Relaxed point defects in Tl3VO4 (P63)

Each is one defect in a periodic cell, named by the atoms that it adds and removes. Nearby atoms may have rearranged, and its site needn't be the most stable one. Unless it was free, the lattice is the bulk crystal's, which may come from another functional.

V in place of one O atom (O23Tl18V7, charge +2, atomic moments summing to 2.5 μB), loosely relaxed in r2SCAN:
48
Lattice="8.6645 0 -5.2944 -4.3323 7.5037 -5.2944 4.3323 7.5037 5.2944" pbc="T T T"
O 7.255 10.392 -6.954
O 5.452 3.421 -6.905
O 0.273 8.338 -6.929
Tl 3.392 10.352 -6.799
Tl 7.299 6.955 -6.637
Tl 2.415 5.153 -6.468
Tl 7.875 2.802 -6.155
O 5.506 12.37 -5.067
O 8.823 10.08 -4.694
O 4.385 2.303 -4.577
O -0.085 9.872 -4.593
Tl 6.303 9.824 -4.46
O 1.569 4.349 -4.262
O -0.287 6.472 -4.236
O 8.25 6.867 -4.23
O 3.13 11.037 -4.193
Tl 1.687 8.111 -3.987
V 4.1 12.417 -3.991
O 7.434 4.16 -3.811
Tl 4.932 4.67 -3.834
Tl -2.452 9.599 -3.81
V 0.026 4.87 -3.707
Tl 9.541 12.277 -3.743
Tl 5.943 0.544 -3.595
V 8.646 5.347 -3.566
O 4.471 12.629 -2.32
O -0.017 4.887 -1.942
Tl 6.333 7.384 -1.943
O 1.269 11.283 -1.691
O 5.315 3.593 -1.57
O 0.743 8.489 -1.631
O 7.127 9.943 -1.591
O 2.591 2.825 -1.505
O 9.305 8.11 -1.476
Tl 3.605 10.266 -1.351
V 0.221 10.05 -1.15
Tl 2.322 5.376 -1.149
Tl 2.719 14.163 -1.067
V 4.183 2.395 -1.038
V 8.726 9.729 -1.024
V 9.01 6.313 -0.908
O 7.662 6.301 0.499
O 3.139 11.33 0.981
Tl 5.195 4.728 1.089
O 1.552 4.773 1.324
Tl 1.77 8.319 1.325
Tl 6.264 9.355 1.502
Tl 3.009 5.377 3.476

V in place of one O atom (O23Tl18V7, charge -4, atomic moments summing to 1.1 μB), loosely relaxed in r2SCAN:
48
Lattice="8.6645 0 -5.2944 -4.3323 7.5037 -5.2944 4.3323 7.5037 5.2944" pbc="T T T"
O 5.341 3.647 -7.033
O 7.18 10.478 -6.945
Tl 2.437 5.402 -6.453
Tl 3.451 10.398 -6.535
Tl 6.986 6.647 -6.364
O 4.061 2.366 -4.813
O 8.743 9.996 -4.702
O -0.108 6.62 -4.501
O -0.292 9.843 -4.521
O 3.208 11.602 -4.463
O 1.482 4.323 -4.418
O 8.243 6.241 -4.33
O 6.012 12.156 -4.27
Tl 6.242 9.63 -4.083
Tl 5.848 4.541 -3.951
Tl 5.794 0.868 -3.898
V 7.917 2.552 -3.912
V -0.018 5.002 -3.903
Tl 9.364 12.321 -3.861
Tl 1.592 8.327 -3.834
V 4.419 12.639 -3.807
Tl -2.488 9.522 -3.698
V 9.087 4.861 -3.572
O -0.096 5.014 -2.171
O 4.325 12.528 -2.058
O 8.911 8.419 -1.875
O 1.3 10.87 -1.867
O 9.082 5.233 -1.795
O 6.949 10.467 -1.837
O 4.578 1.069 -1.733
O 2.517 2.953 -1.595
O 0.3 8.263 -1.621
Tl -0.78 2.57 -1.37
Tl 7.205 6.687 -1.356
O 5.161 3.829 -1.257
Tl 2.313 5.435 -1.308
V 0.053 9.904 -1.154
V 8.506 9.975 -1.25
Tl 3.644 10.256 -1.228
Tl 2.77 14.339 -1.191
Tl 11.312 5.626 -1.11
V 4.08 2.542 -0.988
O 2.996 11.602 0.729
O 8.424 6.773 1.014
O 2.055 4.789 1.114
Tl 4.958 4.783 1.401
Tl 1.517 7.967 1.367
Tl 6.128 9.404 1.525
